Relaxed structures from a DFT study of MeNHNH2 adsorbed on bare Cu(111)

They can include metastable forms and reference structures, such as a clean host or a free molecule. Learned potentials proposed many of the starting structures, and made any amorphous part.

A slab (CCu64H6N2), relaxed in r2SCAN+rVV10 with the first 32 atoms held:
73
Lattice="10.07 0 0 -5.035 8.7209 0 0 0 27" pbc="T T F"
Cu 0 1.454 5
Cu 2.518 1.454 5
Cu 5.035 1.454 5
Cu 7.553 1.454 5
Cu -1.259 3.634 5
Cu 1.259 3.634 5
Cu 3.776 3.634 5
Cu 6.294 3.634 5
Cu -2.518 5.814 5
Cu 0 5.814 5
Cu 2.518 5.814 5
Cu 5.035 5.814 5
Cu -3.776 7.994 5
Cu -1.259 7.994 5
Cu 1.259 7.994 5
Cu 3.776 7.994 5
Cu 1.259 0.727 7.056
Cu 3.776 0.727 7.056
Cu 6.294 0.727 7.056
Cu 8.811 0.727 7.056
Cu 0 2.907 7.056
Cu 2.518 2.907 7.056
Cu 5.035 2.907 7.056
Cu 7.553 2.907 7.056
Cu -1.259 5.087 7.056
Cu 1.259 5.087 7.056
Cu 3.776 5.087 7.056
Cu 6.294 5.087 7.056
Cu -2.518 7.267 7.056
Cu 0 7.267 7.056
Cu 2.518 7.267 7.056
Cu 5.035 7.267 7.056
Cu 2.48 0.021 9.097
Cu 5 0.022 9.1
Cu 7.518 0.017 9.09
Cu 10.033 0.018 9.087
Cu 1.225 2.201 9.088
Cu 3.74 2.202 9.098
Cu 6.256 2.201 9.091
Cu 8.774 2.222 9.128
Cu -0.053 4.373 9.125
Cu 2.482 4.383 9.091
Cu 4.998 4.384 9.089
Cu 7.535 4.37 9.131
Cu -1.295 6.561 9.094
Cu 1.225 6.561 9.092
Cu 3.74 6.561 9.096
Cu 6.255 6.56 9.09
Cu -0.025 1.458 11.099
Cu 2.476 1.478 11.133
Cu 4.985 1.48 11.134
Cu 7.491 1.459 11.099
Cu 1.238 3.656 11.106
Cu 3.73 3.662 11.134
Cu 6.223 3.657 11.107
Cu 2.474 5.84 11.13
Cu 4.987 5.841 11.126
Cu -2.574 5.862 11.106
Cu -0.035 5.86 11.108
Cu -3.823 8.02 11.132
Cu -1.305 8.026 11.13
Cu 1.214 8.019 11.135
Cu 3.732 8.02 11.128
Cu -1.299 3.665 11.303
N -1.236 3.583 13.392
H 8.562 1.61 13.531
H -0.251 3.455 13.612
H 7.21 2.472 13.683
H -1.098 5.636 13.776
H -2.735 4.969 13.871
N 8.179 2.43 14.01
C -1.688 4.783 14.116
H -1.581 4.641 15.194

A slab (CCu64H6N2), relaxed in r2SCAN+rVV10 with the first 32 atoms held:
73
Lattice="10.07 0 0 -5.035 8.7209 0 0 0 27" pbc="T T F"
Cu 0 1.454 5
Cu 2.518 1.454 5
Cu 5.035 1.454 5
Cu 7.553 1.454 5
Cu -1.259 3.634 5
Cu 1.259 3.634 5
Cu 3.776 3.634 5
Cu 6.294 3.634 5
Cu -2.518 5.814 5
Cu 0 5.814 5
Cu 2.518 5.814 5
Cu 5.035 5.814 5
Cu -3.776 7.994 5
Cu -1.259 7.994 5
Cu 1.259 7.994 5
Cu 3.776 7.994 5
Cu 1.259 0.727 7.056
Cu 3.776 0.727 7.056
Cu 6.294 0.727 7.056
Cu 8.811 0.727 7.056
Cu 0 2.907 7.056
Cu 2.518 2.907 7.056
Cu 5.035 2.907 7.056
Cu 7.553 2.907 7.056
Cu -1.259 5.087 7.056
Cu 1.259 5.087 7.056
Cu 3.776 5.087 7.056
Cu 6.294 5.087 7.056
Cu -2.518 7.267 7.056
Cu 0 7.267 7.056
Cu 2.518 7.267 7.056
Cu 5.035 7.267 7.056
Cu 2.479 0.02 9.091
Cu 4.999 0.021 9.092
Cu 7.519 0.021 9.091
Cu 10.032 0.022 9.095
Cu 1.221 2.2 9.09
Cu 3.74 2.201 9.099
Cu 6.258 2.2 9.099
Cu 8.776 2.196 9.088
Cu -0.038 4.403 9.127
Cu 2.481 4.38 9.091
Cu 4.998 4.382 9.098
Cu 7.516 4.384 9.094
Cu -1.278 6.552 9.127
Cu 1.205 6.554 9.124
Cu 3.741 6.565 9.087
Cu 6.258 6.564 9.093
Cu -0.046 1.479 11.132
Cu 2.47 1.48 11.134
Cu 4.989 1.483 11.136
Cu 7.508 1.479 11.137
Cu -1.316 3.635 11.099
Cu 1.226 3.64 11.109
Cu 3.733 3.659 11.132
Cu 6.244 3.656 11.129
Cu -2.585 5.838 11.114
Cu 2.499 5.839 11.1
Cu 4.986 5.841 11.129
Cu -3.825 8.026 11.122
Cu -1.31 8.045 11.108
Cu 1.223 8.043 11.107
Cu 3.732 8.021 11.129
Cu -0.046 5.843 11.292
H -2.509 5.872 13.334
N 0.1 5.855 13.368
H -0.828 4.134 13.641
H 1.061 5.607 13.595
H -0.023 6.804 13.717
N -0.746 4.996 14.185
C -2.059 5.588 14.311
H -2.72 4.865 14.787
H -2.005 6.485 14.932

A slab (CCu64H6N2), relaxed in rev-vdW-DF2 with the first 32 atoms held:
73
Lattice="10.204 0 0 -5.102 8.8369 0 0 0 27.3591" pbc="T T F"
Cu 0 1.473 5.066
Cu 2.551 1.473 5.066
Cu 5.102 1.473 5.066
Cu 7.653 1.473 5.066
Cu -1.276 3.682 5.066
Cu 1.276 3.682 5.066
Cu 3.826 3.682 5.066
Cu 6.378 3.682 5.066
Cu -2.551 5.891 5.066
Cu 0 5.891 5.066
Cu 2.551 5.891 5.066
Cu 5.102 5.891 5.066
Cu -3.826 8.1 5.066
Cu -1.276 8.1 5.066
Cu 1.276 8.1 5.066
Cu 3.826 8.1 5.066
Cu 1.276 0.737 7.15
Cu 3.826 0.737 7.15
Cu 6.378 0.737 7.15
Cu 8.928 0.737 7.15
Cu 0 2.946 7.15
Cu 2.551 2.946 7.15
Cu 5.102 2.946 7.15
Cu 7.653 2.946 7.15
Cu -1.276 5.155 7.15
Cu 1.276 5.155 7.15
Cu 3.826 5.155 7.15
Cu 6.378 5.155 7.15
Cu -2.551 7.364 7.15
Cu 0 7.364 7.15
Cu 2.552 7.364 7.15
Cu 5.102 7.364 7.15
Cu 2.536 0.012 9.232
Cu 5.055 0.011 9.24
Cu 7.619 0.023 9.208
Cu 10.159 0.025 9.19
Cu 1.241 2.224 9.21
Cu 3.794 2.229 9.218
Cu 6.347 2.227 9.21
Cu 8.891 2.228 9.211
Cu -0.033 4.426 9.196
Cu 2.518 4.437 9.218
Cu 5.07 4.436 9.217
Cu 7.62 4.455 9.248
Cu 1.251 6.65 9.196
Cu 3.795 6.65 9.208
Cu 6.36 6.637 9.232
Cu -1.322 6.653 9.262
Cu 0.021 5.872 11.207
Cu -3.915 8.159 11.206
Cu -0.046 1.498 11.281
Cu 2.503 1.516 11.272
Cu 5.072 1.512 11.273
Cu 7.615 1.493 11.281
Cu -1.298 3.684 11.272
Cu 1.244 3.695 11.286
Cu 3.785 3.706 11.288
Cu 6.328 3.688 11.278
Cu 2.522 5.913 11.287
Cu 5.041 5.911 11.262
Cu 1.261 8.117 11.258
Cu 3.783 8.125 11.281
Cu -2.595 5.871 11.378
Cu -1.306 8.162 11.367
N -2.471 6.538 13.437
N -1.416 7.53 13.441
H -3.364 7.045 13.511
H -0.533 7 13.455
H -2.396 5.901 14.246
H 2.719 0.256 14.454
H 4.5 0.294 14.499
C -1.48 8.474 14.564
H -1.493 7.96 15.542

A slab (CCu64H6N2), relaxed in vdW-DF2 with the first 32 atoms held:
73
Lattice="10.6168 0 0 -5.3084 9.1944 0 0 0 28.4661" pbc="T T F"
Cu 0 1.533 5.271
Cu 2.655 1.533 5.271
Cu 5.308 1.533 5.271
Cu 7.963 1.533 5.271
Cu -1.327 3.831 5.271
Cu 1.327 3.831 5.271
Cu 3.981 3.831 5.271
Cu 6.636 3.831 5.271
Cu -2.655 6.13 5.271
Cu 0 6.13 5.271
Cu 2.655 6.13 5.271
Cu 5.308 6.13 5.271
Cu -3.981 8.428 5.271
Cu -1.327 8.428 5.271
Cu 1.327 8.428 5.271
Cu 3.981 8.428 5.271
Cu 1.327 0.766 7.439
Cu 3.981 0.766 7.439
Cu 6.636 0.766 7.439
Cu 9.289 0.766 7.439
Cu 0 3.065 7.439
Cu 2.655 3.065 7.439
Cu 5.308 3.065 7.439
Cu 7.963 3.065 7.439
Cu -1.327 5.363 7.439
Cu 1.327 5.363 7.439
Cu 3.981 5.363 7.439
Cu 6.636 5.363 7.439
Cu -2.655 7.662 7.439
Cu 0 7.662 7.439
Cu 2.655 7.662 7.439
Cu 5.308 7.662 7.439
Cu 2.65 0.006 9.606
Cu 5.268 0.003 9.616
Cu 7.937 0.019 9.576
Cu 10.579 0.022 9.555
Cu 1.301 2.309 9.578
Cu 3.959 2.315 9.586
Cu 6.615 2.312 9.578
Cu 9.261 2.313 9.581
Cu -0.024 4.598 9.563
Cu 2.63 4.611 9.588
Cu 5.285 4.609 9.586
Cu 7.941 4.63 9.62
Cu -1.366 6.918 9.649
Cu 1.311 6.913 9.564
Cu 3.959 6.913 9.578
Cu 6.629 6.9 9.606
Cu 7.941 1.543 11.745
Cu -0.032 1.552 11.746
Cu 2.619 1.572 11.732
Cu 5.297 1.567 11.733
Cu -1.332 3.823 11.735
Cu 6.601 3.827 11.741
Cu 0.048 6.092 11.663
Cu 5.262 6.141 11.723
Cu 1.334 8.436 11.716
Cu 3.952 8.444 11.745
Cu -4.066 8.486 11.658
Cu 1.314 3.832 11.751
Cu 3.956 3.847 11.751
Cu -2.687 6.083 11.836
Cu 2.644 6.143 11.751
Cu -1.34 8.497 11.83
N -1.452 7.849 14.049
N -2.543 6.863 14.087
H -0.592 7.298 14.067
H -3.417 7.391 14.104
H -2.501 6.304 14.947
H 4.737 0.247 15.086
H 2.965 0.263 15.077
C -1.464 8.82 15.175
H -1.473 8.322 16.151

The free adsorbate (CH6N2), relaxed in rev-vdW-DF2:
9
CH6N2
C -0.978 -0.084 -0.04
N 0.242 0.11 0.731
N 1.425 0.209 -0.062
H -1.21 0.834 -0.6
H -0.91 -0.922 -0.767
H -1.812 -0.286 0.647
H 0.384 -0.672 1.372
H 1.345 -0.369 -0.912
H 1.514 1.18 -0.368

The free adsorbate (CH6N2), relaxed in vdW-DF2:
9
CH6N2
C -0.994 -0.085 -0.043
N 0.239 0.119 0.742
N 1.446 0.208 -0.066
H -1.224 0.826 -0.599
H -0.917 -0.918 -0.761
H -1.817 -0.29 0.644
H 0.382 -0.672 1.364
H 1.355 -0.362 -0.914
H 1.532 1.175 -0.369
